Relaxed structures from a DFT study of an adlayer of atomic H on Mo(321)

They can include metastable forms and reference structures, such as a clean host or a free molecule. Learned potentials proposed many of the starting structures, and made any amorphous part.

A slab (H15Mo66), relaxed in rev-vdW-DF2 with the first 30 atoms held:
81
Lattice="9.9571 0 0 -1.9914 11.1768 0 0 0 22.5" pbc="T T F"
Mo 0 0 6
Mo 7.966 1.863 6
Mo 5.974 3.726 6
Mo 3.983 5.588 6
Mo 1.991 7.451 6
Mo 0 9.314 6
Mo 2.987 0.532 6.841
Mo 0.996 2.395 6.841
Mo 8.961 4.258 6.841
Mo 6.97 6.121 6.841
Mo 4.978 7.983 6.841
Mo 2.987 9.846 6.841
Mo 5.974 1.065 7.683
Mo 3.983 2.927 7.683
Mo 1.991 4.79 7.683
Mo 0 6.653 7.683
Mo 7.966 8.516 7.683
Mo 5.974 10.379 7.683
Mo 8.961 1.597 8.525
Mo 6.97 3.46 8.525
Mo 4.978 5.322 8.525
Mo 2.987 7.185 8.525
Mo 0.996 9.048 8.525
Mo -0.996 10.911 8.525
Mo 3.983 0.266 9.366
Mo 1.991 2.129 9.366
Mo 0 3.992 9.366
Mo 7.966 5.854 9.366
Mo 5.974 7.717 9.366
Mo 3.983 9.58 9.366
Mo 6.992 0.791 10.217
Mo 4.995 2.658 10.212
Mo 3.004 4.529 10.213
Mo 1.016 6.393 10.219
Mo -0.973 8.253 10.228
Mo 6.994 10.113 10.223
Mo 0.036 1.309 11.061
Mo 7.997 3.167 11.051
Mo 6.016 5.035 11.057
Mo 4.017 6.896 11.067
Mo 2.035 8.756 11.061
Mo 0.044 10.634 11.062
Mo 3.014 1.863 11.87
Mo 1.007 3.724 11.86
Mo -0.97 5.574 11.901
Mo 6.994 7.44 11.903
Mo 5.013 9.29 11.908
Mo 3.013 11.169 11.898
Mo 7.971 0.492 12.785
Mo 5.978 2.345 12.752
Mo 3.984 4.192 12.757
Mo 1.984 6.072 12.795
Mo 0.017 7.93 12.765
Mo 7.987 9.804 12.78
Mo 1.051 1.081 13.491
Mo 8.992 2.916 13.518
Mo 6.944 4.74 13.527
Mo 4.965 6.606 13.524
Mo 2.967 8.54 13.544
Mo 1.011 10.414 13.51
H 9.198 1.187 14.256
Mo 3.927 1.588 14.335
H 7.111 2.992 14.275
Mo 1.972 3.389 14.303
H 5.099 4.862 14.303
Mo -0.108 5.282 14.282
H 3.185 6.794 14.285
Mo 7.895 7.134 14.26
H 1.113 8.658 14.294
Mo 5.861 9.028 14.312
H -0.781 10.556 14.298
Mo 3.879 10.912 14.272
H 1.735 5.327 14.699
H 7.73 9.049 14.653
H 5.767 10.906 14.712
H 0.096 3.555 15.129
H 8.072 5.445 15.11
H 6.063 7.307 15.092
H 4.071 9.17 15.126
H 5.094 0.806 15.617
H 3.084 2.647 15.652

A slab (H18Mo66), relaxed in rev-vdW-DF2 with the first 30 atoms held:
84
Lattice="9.9571 0 0 -1.9914 11.1768 0 0 0 22.5" pbc="T T F"
Mo 0 0 6
Mo 7.966 1.863 6
Mo 5.974 3.726 6
Mo 3.983 5.588 6
Mo 1.991 7.451 6
Mo 0 9.314 6
Mo 2.987 0.532 6.841
Mo 0.996 2.395 6.841
Mo 8.961 4.258 6.841
Mo 6.97 6.121 6.841
Mo 4.978 7.983 6.841
Mo 2.987 9.846 6.841
Mo 5.974 1.065 7.683
Mo 3.983 2.927 7.683
Mo 1.991 4.79 7.683
Mo 0 6.653 7.683
Mo 7.966 8.516 7.683
Mo 5.974 10.379 7.683
Mo 8.961 1.597 8.525
Mo 6.97 3.46 8.525
Mo 4.978 5.322 8.525
Mo 2.987 7.185 8.525
Mo 0.996 9.048 8.525
Mo -0.996 10.911 8.525
Mo 3.983 0.266 9.366
Mo 1.991 2.129 9.366
Mo 0 3.992 9.366
Mo 7.966 5.854 9.366
Mo 5.974 7.717 9.366
Mo 3.983 9.58 9.366
Mo 6.992 0.799 10.219
Mo 5.001 2.661 10.22
Mo 3.009 4.524 10.22
Mo 1.018 6.387 10.22
Mo -0.974 8.25 10.219
Mo 6.992 10.113 10.219
Mo 0.04 1.306 11.055
Mo 8.006 3.169 11.055
Mo 6.014 5.032 11.055
Mo 4.023 6.894 11.055
Mo 2.032 8.757 11.055
Mo 0.04 10.62 11.055
Mo 3.014 1.856 11.895
Mo 1.023 3.719 11.895
Mo -0.969 5.582 11.894
Mo 6.997 7.444 11.895
Mo 5.005 9.307 11.895
Mo 3.014 11.17 11.895
Mo 7.987 0.498 12.769
Mo 5.996 2.361 12.768
Mo 4.004 4.224 12.769
Mo 2.013 6.086 12.768
Mo 0.022 7.949 12.769
Mo 7.987 9.812 12.77
Mo 1.002 1.041 13.511
Mo 8.968 2.904 13.511
Mo 6.976 4.767 13.511
Mo 4.984 6.629 13.511
Mo 2.993 8.492 13.511
Mo 1.002 10.355 13.511
H 9.164 1.199 14.302
Mo 3.89 1.568 14.3
H 7.173 3.062 14.302
Mo 1.899 3.43 14.3
H 5.182 4.924 14.302
Mo -0.093 5.292 14.3
H 3.19 6.787 14.303
Mo 7.873 7.155 14.299
H 1.198 8.65 14.302
Mo 5.881 9.018 14.299
H -0.794 10.513 14.302
Mo 3.889 10.882 14.3
H 5.743 1.597 14.688
H 3.752 3.46 14.689
H 1.761 5.322 14.689
H -0.23 7.186 14.684
H 7.735 9.049 14.684
H 5.744 10.912 14.684
H 2.095 1.707 15.1
H 0.103 3.569 15.1
H 8.07 5.433 15.1
H 6.078 7.296 15.1
H 4.086 9.16 15.101
H 2.094 11.021 15.1

A slab (H18Mo66), relaxed in rev-vdW-DF2 with the first 30 atoms held:
84
Lattice="9.9571 0 0 -1.9914 11.1768 0 0 0 22.5" pbc="T T F"
Mo 0 0 6
Mo 7.966 1.863 6
Mo 5.974 3.726 6
Mo 3.983 5.588 6
Mo 1.991 7.451 6
Mo 0 9.314 6
Mo 2.987 0.532 6.841
Mo 0.996 2.395 6.841
Mo 8.961 4.258 6.841
Mo 6.97 6.121 6.841
Mo 4.978 7.983 6.841
Mo 2.987 9.846 6.841
Mo 5.974 1.065 7.683
Mo 3.983 2.927 7.683
Mo 1.991 4.79 7.683
Mo 0 6.653 7.683
Mo 7.966 8.516 7.683
Mo 5.974 10.379 7.683
Mo 8.961 1.597 8.525
Mo 6.97 3.46 8.525
Mo 4.978 5.322 8.525
Mo 2.987 7.185 8.525
Mo 0.996 9.048 8.525
Mo -0.996 10.911 8.525
Mo 3.983 0.266 9.366
Mo 1.991 2.129 9.366
Mo 0 3.992 9.366
Mo 7.966 5.854 9.366
Mo 5.974 7.717 9.366
Mo 3.983 9.58 9.366
Mo 6.984 0.804 10.221
Mo 4.991 2.666 10.223
Mo 3.001 4.53 10.22
Mo 1.008 6.391 10.223
Mo -0.981 8.256 10.22
Mo 6.983 10.117 10.223
Mo 0.028 1.331 11.061
Mo 7.994 3.194 11.065
Mo 6.002 5.057 11.062
Mo 4.012 6.919 11.065
Mo 2.019 8.782 11.062
Mo 0.029 10.645 11.065
Mo 4.974 0.001 11.889
Mo 2.984 1.877 11.884
Mo 0.991 3.727 11.889
Mo -0.998 5.603 11.884
Mo 6.965 7.452 11.889
Mo 4.976 9.328 11.884
Mo 7.943 0.544 12.762
Mo 5.959 2.41 12.754
Mo 3.96 4.269 12.762
Mo 1.977 6.136 12.754
Mo -0.023 7.995 12.762
Mo 7.951 9.861 12.754
Mo 0.96 1.124 13.532
Mo 8.94 3.009 13.521
Mo 6.935 4.85 13.532
Mo 4.958 6.735 13.521
Mo 2.951 8.575 13.532
Mo 0.974 10.46 13.522
H 7.194 1.442 14.242
H 5.39 3.548 14.158
H 3.21 5.166 14.242
H 1.405 7.271 14.158
H -0.771 8.894 14.241
H 7.38 10.998 14.158
Mo 3.894 1.683 14.339
Mo -0.088 5.409 14.338
Mo 5.886 9.135 14.339
Mo 1.919 3.567 14.351
Mo 7.894 7.293 14.351
Mo 3.91 11.019 14.351
H 2.34 0.486 14.858
H 0.39 2.372 14.852
H 8.316 4.213 14.857
H 6.365 6.098 14.851
H 4.332 7.939 14.857
H 2.381 9.824 14.851
H 5.105 0.957 15.629
H 3.098 2.785 15.631
H 1.122 4.682 15.629
H -0.884 6.511 15.631
H 7.095 8.407 15.629
H 5.091 10.237 15.631

A slab (H18Mo66), relaxed in rev-vdW-DF2 with the first 30 atoms held:
84
Lattice="9.9571 0 0 -1.9914 11.1768 0 0 0 22.5" pbc="T T F"
Mo 0 0 6
Mo 7.966 1.863 6
Mo 5.974 3.726 6
Mo 3.983 5.588 6
Mo 1.991 7.451 6
Mo 0 9.314 6
Mo 2.987 0.532 6.841
Mo 0.996 2.395 6.841
Mo 8.961 4.258 6.841
Mo 6.97 6.121 6.841
Mo 4.978 7.983 6.841
Mo 2.987 9.846 6.841
Mo 5.974 1.065 7.683
Mo 3.983 2.927 7.683
Mo 1.991 4.79 7.683
Mo 0 6.653 7.683
Mo 7.966 8.516 7.683
Mo 5.974 10.379 7.683
Mo 8.961 1.597 8.525
Mo 6.97 3.46 8.525
Mo 4.978 5.322 8.525
Mo 2.987 7.185 8.525
Mo 0.996 9.048 8.525
Mo -0.996 10.911 8.525
Mo 3.983 0.266 9.366
Mo 1.991 2.129 9.366
Mo 0 3.992 9.366
Mo 7.966 5.854 9.366
Mo 5.974 7.717 9.366
Mo 3.983 9.58 9.366
Mo 6.983 0.804 10.221
Mo 4.993 2.668 10.223
Mo 3.001 4.53 10.223
Mo 1.009 6.393 10.221
Mo -0.983 8.256 10.22
Mo 6.983 10.117 10.221
Mo 0.029 1.331 11.061
Mo 7.995 3.196 11.066
Mo 6.006 5.056 11.063
Mo 4.01 6.917 11.064
Mo 2.018 8.779 11.063
Mo 0.028 10.642 11.059
Mo 4.973 0.004 11.883
Mo 2.981 1.872 11.887
Mo 0.993 3.739 11.887
Mo -0.997 5.599 11.889
Mo 6.962 7.457 11.893
Mo 4.971 9.318 11.887
Mo 7.948 0.55 12.753
Mo 5.954 2.406 12.763
Mo 3.962 4.267 12.765
Mo 1.973 6.133 12.761
Mo -0.021 7.995 12.757
Mo 7.946 9.861 12.753
Mo 0.973 1.129 13.515
Mo 8.927 2.986 13.529
Mo 6.931 4.857 13.534
Mo 4.955 6.727 13.518
Mo 2.968 8.591 13.521
Mo 0.978 10.456 13.52
H 7.393 1.693 14.156
H 5.397 3.559 14.159
H 3.197 5.162 14.24
H 1.212 7.027 14.24
H -0.775 8.889 14.238
H 7.199 10.77 14.228
Mo 3.904 1.673 14.342
Mo 1.911 3.557 14.349
Mo -0.084 5.429 14.349
Mo 3.896 10.998 14.343
Mo 7.885 7.297 14.351
Mo 5.893 9.164 14.351
H 0.384 2.354 14.85
H 2.339 0.477 14.853
H 8.351 4.229 14.852
H 6.363 6.098 14.858
H 4.373 7.958 14.853
H 2.345 9.797 14.859
H 5.112 0.945 15.628
H 3.099 2.785 15.626
H 1.089 4.643 15.636
H -0.901 6.513 15.641
H 7.068 8.384 15.641
H 5.104 10.269 15.636

A slab (H18Mo66), relaxed in rev-vdW-DF2 with the first 30 atoms held:
84
Lattice="9.9571 0 0 -1.9914 11.1768 0 0 0 22.5" pbc="T T F"
Mo 0 0 6
Mo 7.966 1.863 6
Mo 5.974 3.726 6
Mo 3.983 5.588 6
Mo 1.991 7.451 6
Mo 0 9.314 6
Mo 2.987 0.532 6.841
Mo 0.996 2.395 6.841
Mo 8.961 4.258 6.841
Mo 6.97 6.121 6.841
Mo 4.978 7.983 6.841
Mo 2.987 9.846 6.841
Mo 5.974 1.065 7.683
Mo 3.983 2.927 7.683
Mo 1.991 4.79 7.683
Mo 0 6.653 7.683
Mo 7.966 8.516 7.683
Mo 5.974 10.379 7.683
Mo 8.961 1.597 8.525
Mo 6.97 3.46 8.525
Mo 4.978 5.322 8.525
Mo 2.987 7.185 8.525
Mo 0.996 9.048 8.525
Mo -0.996 10.911 8.525
Mo 3.983 0.266 9.366
Mo 1.991 2.129 9.366
Mo 0 3.992 9.366
Mo 7.966 5.854 9.366
Mo 5.974 7.717 9.366
Mo 3.983 9.58 9.366
Mo 6.995 0.793 10.213
Mo 4.997 2.659 10.22
Mo 3.002 4.529 10.216
Mo 1.012 6.393 10.216
Mo -0.976 8.253 10.224
Mo 6.992 10.105 10.21
Mo 0.035 10.619 11.047
Mo 0.049 1.308 11.055
Mo 7.998 3.172 11.05
Mo 6.012 5.038 11.054
Mo 4.02 6.899 11.058
Mo 2.026 8.758 11.054
Mo 3.017 1.854 11.883
Mo 1 3.723 11.86
Mo -0.976 5.578 11.901
Mo 6.981 7.447 11.901
Mo 4.995 9.305 11.913
Mo 3.007 11.17 11.893
Mo 7.988 0.472 12.722
Mo 5.963 2.354 12.743
Mo 3.98 4.191 12.765
Mo 1.996 6.062 12.767
Mo 0.012 7.942 12.765
Mo 7.971 9.81 12.784
Mo 1.05 1.075 13.488
Mo 8.986 2.902 13.504
Mo 6.942 4.759 13.519
Mo 4.963 6.615 13.541
Mo 2.987 8.475 13.511
Mo 1.032 10.398 13.532
H 6.904 1.215 14.086
H 9.187 1.139 14.221
H 7.127 3.082 14.301
Mo 1.977 3.388 14.305
H 5.093 4.865 14.307
Mo -0.089 5.27 14.313
H 3.173 6.773 14.311
Mo 7.864 7.141 14.292
H 1.178 8.652 14.261
Mo 5.847 9.057 14.314
H -0.789 10.535 14.274
Mo 3.9 1.588 14.363
Mo 3.876 10.889 14.432
H -0.235 7.173 14.667
H 7.723 9.057 14.659
H 1.729 5.3 14.752
H 0.099 3.548 15.099
H 8.052 5.412 15.082
H 6.082 7.298 15.099
H 3.966 9.095 15.082
H 2.007 10.92 15.105
H 5.473 10.596 15.38
H 5.414 1.162 15.525
H 3.049 2.626 15.679

A slab (H24Mo66), relaxed in rev-vdW-DF2 with the first 30 atoms held:
90
Lattice="9.9571 0 0 -1.9914 11.1768 0 0 0 22.5" pbc="T T F"
Mo 0 0 6
Mo 7.966 1.863 6
Mo 5.974 3.726 6
Mo 3.983 5.588 6
Mo 1.991 7.451 6
Mo 0 9.314 6
Mo 2.987 0.532 6.841
Mo 0.996 2.395 6.841
Mo 8.961 4.258 6.841
Mo 6.97 6.121 6.841
Mo 4.978 7.983 6.841
Mo 2.987 9.846 6.841
Mo 5.974 1.065 7.683
Mo 3.983 2.927 7.683
Mo 1.991 4.79 7.683
Mo 0 6.653 7.683
Mo 7.966 8.516 7.683
Mo 5.974 10.379 7.683
Mo 8.961 1.597 8.525
Mo 6.97 3.46 8.525
Mo 4.978 5.322 8.525
Mo 2.987 7.185 8.525
Mo 0.996 9.048 8.525
Mo -0.996 10.911 8.525
Mo 3.983 0.266 9.366
Mo 1.991 2.129 9.366
Mo 0 3.992 9.366
Mo 7.966 5.854 9.366
Mo 5.974 7.717 9.366
Mo 3.983 9.58 9.366
Mo 6.996 0.794 10.213
Mo 5.004 2.657 10.214
Mo 3.012 4.52 10.214
Mo 1.021 6.383 10.213
Mo -0.97 8.245 10.214
Mo 6.995 10.108 10.214
Mo 0.024 1.308 11.049
Mo 7.99 3.17 11.049
Mo 5.998 5.033 11.049
Mo 4.007 6.896 11.049
Mo 2.016 8.759 11.049
Mo 0.024 10.622 11.049
Mo 4.964 0.001 11.886
Mo 2.973 1.864 11.886
Mo 0.981 3.727 11.886
Mo 8.947 5.589 11.886
Mo 6.955 7.452 11.886
Mo 4.964 9.315 11.886
Mo 7.955 0.465 12.748
Mo 5.964 2.327 12.748
Mo 3.972 4.19 12.748
Mo 1.981 6.053 12.748
Mo -0.011 7.915 12.748
Mo 7.955 9.778 12.749
Mo 1.006 1.124 13.536
Mo 8.971 2.987 13.538
Mo 6.98 4.85 13.537
Mo 4.989 6.712 13.536
Mo 2.997 8.576 13.537
Mo 1.006 10.438 13.536
H 6.886 1.19 14.126
H 4.894 3.053 14.124
H 2.902 4.917 14.125
H 0.909 6.78 14.123
H -1.083 8.642 14.123
H 6.885 10.504 14.125
H 9.088 1.206 14.178
H 7.099 3.069 14.178
H 5.106 4.932 14.178
H 3.112 6.795 14.177
H 1.122 8.658 14.178
H -0.869 10.52 14.178
Mo 3.846 1.498 14.425
Mo 1.855 3.361 14.425
Mo -0.137 5.223 14.425
Mo 7.828 7.085 14.426
Mo 5.837 8.948 14.425
Mo 3.846 10.812 14.425
H 2.971 0.074 15.244
H 0.978 1.937 15.244
H 8.945 3.8 15.246
H 6.953 5.661 15.246
H 4.96 7.525 15.244
H 2.969 9.388 15.244
H 5.125 0.865 15.672
H 3.134 2.728 15.671
H 1.142 4.591 15.673
H -0.849 6.453 15.672
H 7.114 8.314 15.673
H 5.125 10.178 15.672

A slab (H24Mo66), relaxed in rev-vdW-DF2 with the first 30 atoms held:
90
Lattice="9.9571 0 0 -1.9914 11.1768 0 0 0 22.5" pbc="T T F"
Mo 0 0 6
Mo 7.966 1.863 6
Mo 5.974 3.726 6
Mo 3.983 5.588 6
Mo 1.991 7.451 6
Mo 0 9.314 6
Mo 2.987 0.532 6.841
Mo 0.996 2.395 6.841
Mo 8.961 4.258 6.841
Mo 6.97 6.121 6.841
Mo 4.978 7.983 6.841
Mo 2.987 9.846 6.841
Mo 5.974 1.065 7.683
Mo 3.983 2.927 7.683
Mo 1.991 4.79 7.683
Mo 0 6.653 7.683
Mo 7.966 8.516 7.683
Mo 5.974 10.379 7.683
Mo 8.961 1.597 8.525
Mo 6.97 3.46 8.525
Mo 4.978 5.322 8.525
Mo 2.987 7.185 8.525
Mo 0.996 9.048 8.525
Mo -0.996 10.911 8.525
Mo 3.983 0.266 9.366
Mo 1.991 2.129 9.366
Mo 0 3.992 9.366
Mo 7.966 5.854 9.366
Mo 5.974 7.717 9.366
Mo 3.983 9.58 9.366
Mo 6.988 0.801 10.2
Mo 4.997 2.664 10.2
Mo 3.005 4.527 10.2
Mo 1.014 6.39 10.2
Mo -0.978 8.253 10.2
Mo 6.988 10.115 10.2
Mo 0.04 1.314 11.058
Mo 8.006 3.177 11.058
Mo 6.014 5.039 11.058
Mo 4.023 6.902 11.058
Mo 2.031 8.765 11.058
Mo 0.04 10.627 11.058
Mo 4.986 0.005 11.888
Mo 2.994 1.868 11.887
Mo 1.003 3.731 11.888
Mo -0.988 5.594 11.887
Mo 6.977 7.457 11.887
Mo 4.986 9.319 11.888
Mo 7.972 0.489 12.739
Mo 5.981 2.351 12.74
Mo 3.989 4.214 12.739
Mo 1.998 6.077 12.739
Mo 0.007 7.939 12.739
Mo 7.972 9.803 12.739
Mo 1.006 1.131 13.534
Mo 8.972 2.994 13.535
Mo 6.98 4.856 13.533
Mo 4.989 6.719 13.534
Mo 2.997 8.582 13.535
Mo 1.006 10.444 13.533
H 9.041 1.172 14.149
H 7.052 3.036 14.148
H 5.06 4.898 14.147
H 3.068 6.761 14.148
H 1.077 8.623 14.148
H -0.914 10.487 14.148
Mo 3.865 1.618 14.45
H 5.759 1.774 14.542
Mo 1.873 3.481 14.451
H 3.766 3.638 14.54
Mo -0.121 5.342 14.452
H 1.774 5.5 14.539
Mo 7.846 7.206 14.452
H -0.218 7.362 14.54
Mo 5.856 9.069 14.45
H 7.75 9.225 14.541
Mo 3.861 10.93 14.453
H 5.755 11.088 14.539
H 2.455 0.456 14.92
H 0.465 2.317 14.923
H 8.434 4.175 14.928
H 6.44 6.041 14.924
H 4.448 7.906 14.923
H 2.459 9.763 14.927
H 4.781 0.567 15.773
H 2.795 2.433 15.772
H 0.805 4.297 15.773
H 8.766 6.156 15.773
H 6.776 8.02 15.773
H 4.788 9.885 15.773

A slab (H24Mo66), relaxed in rev-vdW-DF2 with the first 30 atoms held:
90
Lattice="9.9571 0 0 -1.9914 11.1768 0 0 0 22.5" pbc="T T F"
Mo 0 0 6
Mo 7.966 1.863 6
Mo 5.974 3.726 6
Mo 3.983 5.588 6
Mo 1.991 7.451 6
Mo 0 9.314 6
Mo 2.987 0.532 6.841
Mo 0.996 2.395 6.841
Mo 8.961 4.258 6.841
Mo 6.97 6.121 6.841
Mo 4.978 7.983 6.841
Mo 2.987 9.846 6.841
Mo 5.974 1.065 7.683
Mo 3.983 2.927 7.683
Mo 1.991 4.79 7.683
Mo 0 6.653 7.683
Mo 7.966 8.516 7.683
Mo 5.974 10.379 7.683
Mo 8.961 1.597 8.525
Mo 6.97 3.46 8.525
Mo 4.978 5.322 8.525
Mo 2.987 7.185 8.525
Mo 0.996 9.048 8.525
Mo -0.996 10.911 8.525
Mo 3.983 0.266 9.366
Mo 1.991 2.129 9.366
Mo 0 3.992 9.366
Mo 7.966 5.854 9.366
Mo 5.974 7.717 9.366
Mo 3.983 9.58 9.366
Mo 6.992 0.806 10.206
Mo 4.997 2.657 10.21
Mo 3.009 4.524 10.213
Mo 1.018 6.376 10.22
Mo -0.98 8.247 10.214
Mo 6.988 10.113 10.203
Mo 4.008 6.903 11.038
Mo 2.022 8.752 11.022
Mo 0.033 1.313 11.073
Mo 7.989 3.179 11.053
Mo 5.997 5.031 11.054
Mo 0.023 10.626 11.053
Mo 2.978 1.87 11.89
Mo 0.991 3.71 11.903
Mo 8.947 5.591 11.893
Mo 6.974 7.455 11.882
Mo 4.983 9.32 11.88
Mo 2.991 11.175 11.874
Mo 7.963 0.476 12.716
Mo 3.971 4.216 12.729
Mo 1.989 6.06 12.741
Mo 5.969 2.322 12.799
Mo -0.001 7.941 12.756
Mo 7.978 9.806 12.771
Mo 1.011 10.431 13.425
Mo 6.989 4.868 13.549
Mo 5.007 6.751 13.545
Mo 3.013 8.581 13.509
Mo 0.953 1.046 13.62
Mo 8.962 2.973 13.551
H 4.853 3.168 14.083
H 2.92 4.912 14.137
H 0.908 6.789 14.12
H -1.03 8.728 14.134
H 1.144 8.677 14.144
H 8.992 1.198 14.204
H 7.142 3.025 14.173
H 5.114 4.964 14.168
H 3.137 6.824 14.189
Mo 3.899 1.542 14.397
Mo 1.847 3.376 14.412
Mo -0.139 5.234 14.417
Mo 7.846 7.131 14.419
Mo 5.85 8.983 14.434
H -1.716 10.662 14.43
Mo 3.817 10.786 14.499
H 5.714 10.975 14.462
H 5.853 1.534 14.568
H 2.41 0.388 14.853
H 0.863 2.012 15.235
H 8.91 3.829 15.235
H 6.971 5.705 15.238
H 2.921 9.35 15.231
H 5.087 7.487 15.264
H 4.59 0.319 15.73
H 3.155 2.732 15.652
H 1.151 4.609 15.657
H -0.828 6.488 15.655
H 7.17 8.382 15.659
H 4.9 9.894 15.808

A slab (H26Mo66), relaxed in rev-vdW-DF2 with the first 30 atoms held:
92
Lattice="9.9571 0 0 -1.9914 11.1768 0 0 0 22.5" pbc="T T F"
Mo 0 0 6
Mo 7.966 1.863 6
Mo 5.974 3.726 6
Mo 3.983 5.588 6
Mo 1.991 7.451 6
Mo 0 9.314 6
Mo 2.987 0.532 6.841
Mo 0.996 2.395 6.841
Mo 8.961 4.258 6.841
Mo 6.97 6.121 6.841
Mo 4.978 7.983 6.841
Mo 2.987 9.846 6.841
Mo 5.974 1.065 7.683
Mo 3.983 2.927 7.683
Mo 1.991 4.79 7.683
Mo 0 6.653 7.683
Mo 7.966 8.516 7.683
Mo 5.974 10.379 7.683
Mo 8.961 1.597 8.525
Mo 6.97 3.46 8.525
Mo 4.978 5.322 8.525
Mo 2.987 7.185 8.525
Mo 0.996 9.048 8.525
Mo -0.996 10.911 8.525
Mo 3.983 0.266 9.366
Mo 1.991 2.129 9.366
Mo 0 3.992 9.366
Mo 7.966 5.854 9.366
Mo 5.974 7.717 9.366
Mo 3.983 9.58 9.366
Mo 6.995 0.802 10.216
Mo 5.001 2.659 10.213
Mo 3.011 4.52 10.219
Mo 1.022 6.374 10.2
Mo -0.982 8.248 10.21
Mo 6.988 10.111 10.226
Mo 7.993 3.167 11.046
Mo 5.996 5.042 11.033
Mo 3.995 6.902 11.046
Mo 0.03 1.301 11.053
Mo 2.007 8.756 11.053
Mo 0.021 10.622 11.065
Mo 4.987 9.315 11.846
Mo 2.973 1.85 11.895
Mo 0.986 3.724 11.881
Mo 8.949 5.6 11.871
Mo 6.936 7.469 11.893
Mo 2.965 11.172 11.895
Mo 5.966 2.366 12.715
Mo 3.984 4.21 12.737
Mo -0.018 7.902 12.695
Mo 7.943 0.446 12.761
Mo 1.98 6.071 12.763
Mo 7.96 9.741 12.78
Mo 8.984 2.989 13.523
Mo 7.019 4.886 13.529
Mo 5 6.696 13.5
Mo 2.916 8.559 13.501
Mo 1.006 1.109 13.553
Mo 1.045 10.398 13.616
H 6.89 1.312 14.093
H 4.898 3.073 14.108
H 2.895 4.917 14.12
H 0.931 6.864 14.116
H -0.964 8.613 14.144
H 6.866 10.427 14.112
H 9.112 1.206 14.184
H 7.105 3.113 14.152
H 5.143 4.952 14.179
H 3.132 6.811 14.193
H -0.861 10.518 14.23
Mo 3.86 1.519 14.411
Mo 1.86 3.353 14.42
Mo -0.092 5.238 14.407
Mo 3.906 10.925 14.351
Mo 7.871 7.087 14.593
Mo 5.753 8.95 14.629
H 1.514 8.954 14.714
H 3.868 9.147 15.082
H 8.974 3.821 15.22
H 3.042 0.085 15.279
H 1.017 1.926 15.258
H 6.981 5.638 15.27
H 5.156 7.364 15.279
H 5.374 10.55 15.511
H 5.225 0.963 15.612
H 7.263 8.554 15.614
H 3.171 2.761 15.657
H 1.148 4.585 15.669
H -0.754 6.438 15.708
H 7.506 6.9 16.247
H 5.464 8.753 16.297

A slab (H26Mo66), relaxed in rev-vdW-DF2 with the first 30 atoms held:
92
Lattice="9.9571 0 0 -1.9914 11.1768 0 0 0 22.5" pbc="T T F"
Mo 0 0 6
Mo 7.966 1.863 6
Mo 5.974 3.726 6
Mo 3.983 5.588 6
Mo 1.991 7.451 6
Mo 0 9.314 6
Mo 2.987 0.532 6.841
Mo 0.996 2.395 6.841
Mo 8.961 4.258 6.841
Mo 6.97 6.121 6.841
Mo 4.978 7.983 6.841
Mo 2.987 9.846 6.841
Mo 5.974 1.065 7.683
Mo 3.983 2.927 7.683
Mo 1.991 4.79 7.683
Mo 0 6.653 7.683
Mo 7.966 8.516 7.683
Mo 5.974 10.379 7.683
Mo 8.961 1.597 8.525
Mo 6.97 3.46 8.525
Mo 4.978 5.322 8.525
Mo 2.987 7.185 8.525
Mo 0.996 9.048 8.525
Mo -0.996 10.911 8.525
Mo 3.983 0.266 9.366
Mo 1.991 2.129 9.366
Mo 0 3.992 9.366
Mo 7.966 5.854 9.366
Mo 5.974 7.717 9.366
Mo 3.983 9.58 9.366
Mo 6.988 0.795 10.203
Mo 5.003 2.656 10.211
Mo 3.012 4.517 10.219
Mo 1.019 6.381 10.212
Mo -0.973 8.248 10.211
Mo 6.993 10.108 10.211
Mo 4.01 6.885 11.05
Mo 2.016 8.758 11.034
Mo 0.02 10.626 11.039
Mo 0.025 1.31 11.052
Mo 7.989 3.174 11.062
Mo 5.997 5.029 11.055
Mo 4.963 0.008 11.885
Mo 2.983 1.855 11.87
Mo 0.978 3.724 11.903
Mo 8.946 5.586 11.892
Mo 6.951 7.453 11.886
Mo 4.965 9.311 11.879
Mo 7.972 0.465 12.736
Mo 1.971 6.076 12.728
Mo -0.006 7.932 12.727
Mo 5.963 2.319 12.753
Mo 3.963 4.163 12.766
Mo 7.972 9.787 12.751
Mo 0.976 1.095 13.523
Mo 4.986 6.703 13.537
Mo 3.01 8.574 13.526
Mo 1.028 10.416 13.498
Mo 8.964 2.982 13.592
Mo 6.968 4.848 13.556
H 6.846 1.192 14.084
H 4.903 2.941 14.129
H 2.928 4.986 14.124
H 0.945 6.808 14.132
H -1.083 8.645 14.116
H 6.883 10.521 14.115
H 8.935 1.195 14.214
H 7.062 3.058 14.198
H 5.118 4.919 14.194
H 3.121 6.798 14.166
H 1.136 8.67 14.164
H -0.849 10.523 14.197
Mo 1.865 3.482 14.369
Mo -0.148 5.298 14.408
Mo 7.815 7.101 14.419
Mo 5.845 8.954 14.413
Mo 3.858 10.801 14.423
Mo 3.794 1.456 14.674
H 0.36 2.342 14.852
H 2.021 1.63 15.078
H 8.83 3.918 15.218
H 4.975 7.528 15.237
H 3.026 9.349 15.244
H 6.939 5.686 15.252
H 1.211 11.038 15.291
H 3.407 3.11 15.445
H 1.19 4.69 15.627
H 5.224 0.91 15.7
H -0.832 6.521 15.663
H 7.117 8.334 15.671
H 5.149 10.195 15.658
H 3.389 1.315 16.323
